Relaxed structures: C2/m Zn2V2O7(110) on C2/c ZrMo2O8(11-1)

2 cells of Zn2V2O7(110) on 1 of ZrMo2O8(11-1), with [1-12] along [1-10]; the film is strained by +3.7% and −2.6% in the plane and −1.1% along its normal. The learned potential PET-MAD placed the film on the substrate, for up to three pairs of terminations. DFT then relaxed up to 6 Å on each side of the interface, with the rest of the substrate held and the rest of the film rigid, and the same atoms of each slab alone.

The interface (16 Mo, 120 O, 16 V, 16 Zn and 8 Zr atoms), relaxed in r2SCAN+rVV10:
176
Lattice="6.9537 0 0 0.7664 7.5969 0 0 0 56" pbc="T T F"
O 4.356 6.143 7.557
O 2.95 2.14 7.791
O 7.036 5.917 7.759
O 6.862 2.326 8.093
Mo 5.623 6.031 8.669
Mo 1.506 2.17 8.936
Zr 4.8 2.338 8.859
O 4.885 0.338 9.307
O 5.399 4.241 9.381
O 1.359 0.667 9.667
O 3.191 2.752 10.119
O 3.045 5.646 10.11
O 0.998 3.555 10.24
O 6.257 6.12 10.721
O 5.764 2.109 10.767
Mo 2.737 4.348 11.13
Mo 5.574 0.33 11.344
Zr 6.336 4.155 11.5
O 4.276 4.168 12.002
O 1.364 4.946 12.241
O 0.038 0.032 12.359
O 4.294 0.4 12.434
O 2.512 2.451 13.134
O 6.775 2.805 13.093
O 6.101 5.465 13.316
O 3.26 6.26 13.605
Zr 1.181 6.298 14.007
Mo 1.185 2.445 14.176
Mo 4.779 6.027 14.499
O 1.04 0.689 14.773
O 1.186 4.323 14.815
O 6.482 6.931 15.199
O 5.564 2.163 15.454
O 4.45 4.684 15.467
O 4.298 7.513 15.722
O 1.875 2.523 16.106
O 2.021 6.158 16.148
Mo 5.236 0.82 16.422
Mo 1.875 4.402 16.745
Zr 1.879 0.549 16.914
O 6.755 0.587 17.316
O 3.913 1.382 17.605
O 3.239 4.042 17.828
O 0.548 4.396 17.787
O 5.799 6.437 18.515
O 3.108 6.791 18.474
O 1.667 1.854 18.697
O 5.78 2.649 18.987
Zr 3.701 2.687 19.388
Mo 4.472 6.431 19.557
Mo 0.345 2.416 19.881
O 3.706 0.713 20.197
O 4.326 4.675 20.155
O 2.049 3.32 20.581
O 6.971 1.073 20.849
O 1.897 6.149 20.836
O 6.819 3.902 21.104
O 4.541 2.547 21.529
O 5.161 6.509 21.488
Mo 1.568 4.806 21.804
Mo 4.396 0.791 22.127
Zr 5.166 4.535 22.296
O 3.087 4.573 22.698
O 7.2 5.367 22.987
O 5.759 0.431 23.21
O 3.068 0.785 23.169
O 1.266 2.799 23.918
O 5.531 3.191 23.912
O 4.953 5.881 24.036
O 2.089 6.709 24.31
Zr 6.972 6.669 24.776
Mo 6.909 2.821 24.974
Mo 3.603 6.414 25.19
O 6.764 1.073 25.61
O 6.943 4.69 25.582
O 5.294 7.255 25.991
O 3.266 5.014 26.054
O 2.358 0.279 26.469
O 4.439 2.453 26.459
O 0.938 6.501 26.805
O 0.646 2.91 26.913
Mo 4.026 1.059 27.299
Mo 0.778 4.783 27.497
Zr 0.709 0.894 27.711
O 5.53 0.606 28.245
O 2.226 4.471 28.424
O 2.678 1.53 28.46
O 6.503 5.032 28.663
O 1.535 7.054 29.298
O 0.437 2.219 29.418
O 4.673 2.998 29.444
O 4.323 6.558 29.396
Zn 2.715 3.131 29.818
Zn 6.271 6.831 29.831
V 2.878 6.411 30.209
V 5.942 2.411 30.327
O 2.693 4.914 31.017
O 5.541 0.922 31.096
O 6.73 6.05 31.546
O 2.988 7.472 31.574
O 2.733 2.474 31.658
O 6.212 3.466 31.676
V 2.459 1.19 32.692
V 6.362 4.898 32.673
Zn 5.95 0.681 33.03
Zn 2.879 4.474 32.969
O 4.798 5.029 33.378
O 3.878 0.61 33.549
O 0.925 1.22 33.455
O 0.84 4.409 33.566
O 2.846 2.852 34.249
O 6.702 6.64 34.219
O 5.743 2.294 34.364
O 2.656 6.082 34.379
Zn 0.741 2.813 34.782
Zn 4.601 6.611 34.782
V 4.227 2.249 35.142
V 1.134 6.047 35.142
O 3.995 0.891 36.115
O 0.902 4.69 36.115
O 4.408 3.467 36.384
O 1.314 7.266 36.384
O 0.95 2.246 36.657
O 4.81 6.045 36.657
V 0.716 0.884 37.624
V 4.577 4.683 37.624
Zn 4.204 0.319 37.988
Zn 1.11 4.118 37.988
O 6.148 0.821 38.408
O 3.054 4.62 38.408
O 2.127 0.293 38.499
O 5.987 4.092 38.499
O 3.988 1.971 39.336
O 1.055 2.504 39.251
O 0.895 5.77 39.336
O 4.915 6.302 39.251
Zn 5.933 2.47 39.758
Zn 2.839 6.268 39.758
V 2.466 1.906 40.118
V 6.326 5.705 40.118
O 2.234 0.548 41.091
O 6.094 4.347 41.091
O 2.646 3.125 41.36
O 6.506 6.923 41.36
O 6.143 1.904 41.633
O 3.049 5.702 41.633
V 5.909 0.542 42.6
V 2.815 4.34 42.6
Zn 6.302 3.775 42.964
Zn 3.209 7.573 42.964
O 4.387 0.479 43.384
O 4.214 3.734 43.447
O 1.293 4.277 43.384
O 1.12 7.532 43.447
O 2.246 1.559 44.279
O 6.232 2.174 44.26
O 6.106 5.357 44.279
O 3.139 5.972 44.26
Zn 4.149 2.113 44.806
Zn 1.056 5.912 44.806
V 0.717 1.553 45.055
V 4.577 5.351 45.055
O 0.392 0.178 45.976
O 4.252 3.976 45.976
O 1.029 2.736 46.274
O 4.889 6.535 46.274
O 4.165 1.59 46.854
O 1.072 5.389 46.854
V 4.056 0.053 47.621
V 0.962 3.852 47.621
Zn 4.397 3.335 47.826
Zn 1.304 7.133 47.826
O 6.351 3.614 48.299
O 3.257 7.412 48.299
O 2.433 3.598 48.441
O 6.293 7.396 48.441

The strained slab of C2/m Zn2V2O7(110) alone (56 O, 16 V and 16 Zn atoms), relaxed in r2SCAN+rVV10:
88
Lattice="6.9537 0 0 0.7664 7.5969 0 0 0 33.6" pbc="T T F"
O 4.575 2.946 7.224
O 1.482 6.746 7.226
O 0.655 2.943 7.387
O 4.515 6.743 7.389
Zn 2.611 3.205 7.855
Zn 6.471 7.006 7.856
V 6.04 2.694 8.055
V 2.947 6.492 8.057
O 5.943 1.162 8.838
O 2.849 4.958 8.837
O 2.088 0.009 9.396
O 5.949 3.812 9.392
O 2.774 2.562 9.694
O 6.636 6.363 9.695
V 2.437 1.187 10.62
V 6.298 4.986 10.618
Zn 5.973 0.631 10.867
Zn 2.88 4.429 10.866
O 3.861 0.545 11.4
O 0.925 1.188 11.424
O 0.767 4.343 11.399
O 4.785 4.986 11.422
O 5.708 2.245 12.237
O 2.816 2.817 12.223
O 2.614 6.043 12.237
O 6.676 6.615 12.224
Zn 0.732 2.797 12.714
Zn 4.592 6.596 12.714
V 4.219 2.233 13.074
V 1.125 6.032 13.074
O 3.987 0.876 14.047
O 0.893 4.674 14.047
O 4.399 3.452 14.315
O 1.306 7.251 14.315
O 0.942 2.231 14.588
O 4.802 6.029 14.588
V 0.708 0.869 15.556
V 4.568 4.667 15.556
Zn 4.195 0.304 15.919
Zn 1.102 4.102 15.919
O 6.14 0.806 16.34
O 3.046 4.604 16.34
O 2.118 0.278 16.43
O 5.978 4.076 16.43
O 1.046 2.488 17.183
O 4.907 6.287 17.183
O 3.98 1.956 17.268
O 0.886 5.754 17.268
Zn 5.924 2.455 17.69
Zn 2.831 6.253 17.69
V 2.457 1.891 18.05
V 6.317 5.689 18.05
O 2.226 0.533 19.023
O 6.086 4.332 19.023
O 2.638 3.109 19.291
O 6.498 6.908 19.291
O 6.134 1.888 19.564
O 3.04 5.687 19.564
V 5.9 0.526 20.532
V 2.807 4.325 20.532
Zn 6.294 3.76 20.895
Zn 3.2 7.558 20.895
O 4.378 0.463 21.316
O 1.285 4.262 21.316
O 4.205 3.718 21.379
O 1.112 7.517 21.379
O 2.238 1.544 22.211
O 6.224 2.158 22.192
O 6.098 5.342 22.211
O 3.13 5.957 22.192
Zn 4.141 2.098 22.738
Zn 1.047 5.896 22.738
V 0.709 1.537 22.987
V 4.569 5.336 22.987
O 0.384 0.162 23.908
O 4.244 3.961 23.908
O 1.021 2.721 24.205
O 4.881 6.519 24.205
O 4.157 1.575 24.785
O 1.063 5.373 24.785
V 4.047 0.038 25.553
V 0.954 3.836 25.553
Zn 4.389 3.319 25.758
Zn 1.295 7.118 25.758
O 6.343 3.598 26.231
O 3.249 7.397 26.231
O 2.424 3.582 26.373
O 6.284 7.381 26.373

The interface (16 Mo, 120 O, 16 V, 16 Zn and 8 Zr atoms), relaxed in r2SCAN+rVV10:
176
Lattice="6.9537 0 0 0.7664 7.5969 0 0 0 56" pbc="T T F"
O 6.251 1.977 7.258
O 5.484 7.223 7.54
O 2.9 2.145 7.981
O 3.195 5.344 7.98
Mo 6.099 0.604 8.208
O 0.88 0.048 8.504
Zr 2.982 0.174 8.766
Mo 3.066 3.805 8.823
O 5.033 1.033 9.604
O 4.58 3.612 9.745
O 1.846 3.939 10.03
O 4.244 6.432 10.309
O 2.741 1.399 10.547
O 6.937 6.066 10.481
O 6.902 2.262 10.854
Zr 4.841 2.309 11.362
Mo 5.578 6.054 11.458
Mo 1.47 2.068 11.736
O 4.797 0.323 12.123
O 5.455 4.31 12.095
O 3.184 2.93 12.48
O 1.125 0.731 12.705
O 3.054 5.77 12.745
O 1.012 3.527 13.007
O 5.688 2.172 13.432
O 6.308 6.134 13.39
Mo 2.715 4.431 13.706
Mo 5.543 0.416 14.03
Zr 6.313 4.16 14.199
O 4.234 4.198 14.6
O 1.393 4.992 14.89
O 6.906 0.056 15.113
O 4.215 0.41 15.072
O 2.512 2.451 15.8
O 6.775 2.805 15.759
O 6.101 5.465 15.982
O 3.26 6.26 16.271
Zr 1.181 6.298 16.673
Mo 1.185 2.445 16.842
Mo 4.779 6.027 17.165
O 1.04 0.689 17.439
O 1.186 4.323 17.481
O 6.482 6.931 17.865
O 5.564 2.163 18.12
O 4.45 4.684 18.133
O 4.298 7.513 18.388
O 1.875 2.523 18.772
O 2.021 6.158 18.814
Mo 5.236 0.82 19.088
Mo 1.875 4.402 19.411
Zr 1.879 0.549 19.581
O 6.755 0.587 19.982
O 3.913 1.382 20.271
O 3.239 4.042 20.494
O 0.548 4.396 20.453
O 3.108 6.791 21.14
O 5.799 6.437 21.181
O 1.667 1.854 21.364
O 5.78 2.649 21.653
Zr 3.701 2.687 22.055
Mo 4.472 6.431 22.224
Mo 0.345 2.416 22.547
O 4.326 4.675 22.821
O 3.706 0.713 22.863
O 2.062 3.289 23.262
O 6.966 1.066 23.492
O 1.954 6.07 23.597
O 6.83 3.923 23.765
O 4.547 2.54 24.187
O 5.188 6.509 24.151
Mo 1.615 4.723 24.556
Mo 4.371 0.793 24.778
Zr 5.202 4.526 24.947
O 3.153 4.539 25.426
O 3.039 0.753 25.797
O 7.293 5.385 25.756
O 5.754 0.466 25.863
O 1.17 2.804 25.984
O 5.537 3.25 26.569
O 5.078 5.832 26.74
Mo 7.071 2.753 27.346
O 2.245 6.418 27.384
Zr 7.069 6.799 27.403
O 0.194 1.054 27.923
Mo 3.876 6.233 28.051
O 0.779 4.055 28.418
O 5.25 7.468 28.526
O 3.914 4.815 28.992
O 5.679 2.763 29.295
O 7.366 6.538 29.506
O 2.939 2.535 29.703
O 3.108 7.178 29.865
Zn 1.375 3.582 30.181
V 4.435 2.986 30.335
Zn 4.274 0.177 30.404
V 1.639 6.711 30.626
O 1.769 5.186 31.387
O 4.679 1.709 31.515
O 4.617 4.325 31.553
O 0.414 0.215 31.863
O 0.956 2.811 31.903
O 5.262 6.829 32.056
V 4.898 5.389 32.854
V 0.889 1.536 32.968
Zn 4.543 1.127 33.362
Zn 1.492 4.952 33.364
O 2.4 1.018 33.671
O 6.313 4.843 33.738
O 3.443 5.474 33.75
O 6.486 1.604 33.979
O 1.434 3.334 34.528
O 4.297 2.771 34.619
O 1.235 6.551 34.624
O 5.258 7.183 34.655
Zn 6.276 3.334 35.075
Zn 3.182 7.132 35.075
V 2.809 2.77 35.436
V 6.669 6.569 35.436
O 2.577 1.412 36.408
O 6.437 5.211 36.408
O 6.083 0.19 36.677
O 2.989 3.989 36.677
O 6.485 2.768 36.95
O 3.392 6.566 36.95
V 6.252 1.406 37.917
V 3.158 5.204 37.917
Zn 2.785 0.841 38.281
Zn 6.645 4.639 38.281
O 4.729 1.343 38.701
O 1.636 5.141 38.701
O 0.708 0.815 38.792
O 4.568 4.613 38.792
O 6.59 3.025 39.544
O 3.496 6.824 39.544
O 2.57 2.493 39.629
O 6.43 6.291 39.629
Zn 4.514 2.991 40.051
Zn 1.421 6.79 40.051
V 1.047 2.427 40.412
V 4.907 6.226 40.412
O 0.815 1.07 41.384
O 4.675 4.868 41.384
O 1.228 3.646 41.653
O 5.088 7.445 41.653
O 4.724 2.425 41.926
O 1.63 6.224 41.926
V 4.49 1.063 42.893
V 1.396 4.862 42.893
Zn 1.024 0.498 43.257
Zn 4.884 4.296 43.257
O 5.889 0.457 43.741
O 2.968 1 43.677
O 2.795 4.255 43.741
O 6.828 4.798 43.677
O 0.828 2.08 44.572
O 4.814 2.695 44.553
O 4.688 5.879 44.572
O 1.72 6.493 44.553
Zn 2.731 2.635 45.1
Zn 6.59 6.433 45.1
V 6.252 2.074 45.349
V 3.159 5.872 45.349
O 5.927 0.699 46.269
O 2.833 4.497 46.269
O 6.564 3.258 46.567
O 3.471 7.056 46.567
O 2.747 2.112 47.147
O 6.607 5.91 47.147
V 2.637 0.574 47.915
V 6.497 4.373 47.915
Zn 6.072 0.058 48.119
Zn 2.978 3.856 48.119
O 1.072 0.337 48.592
O 4.932 4.135 48.592
O 4.108 0.321 48.734
O 1.014 4.119 48.734
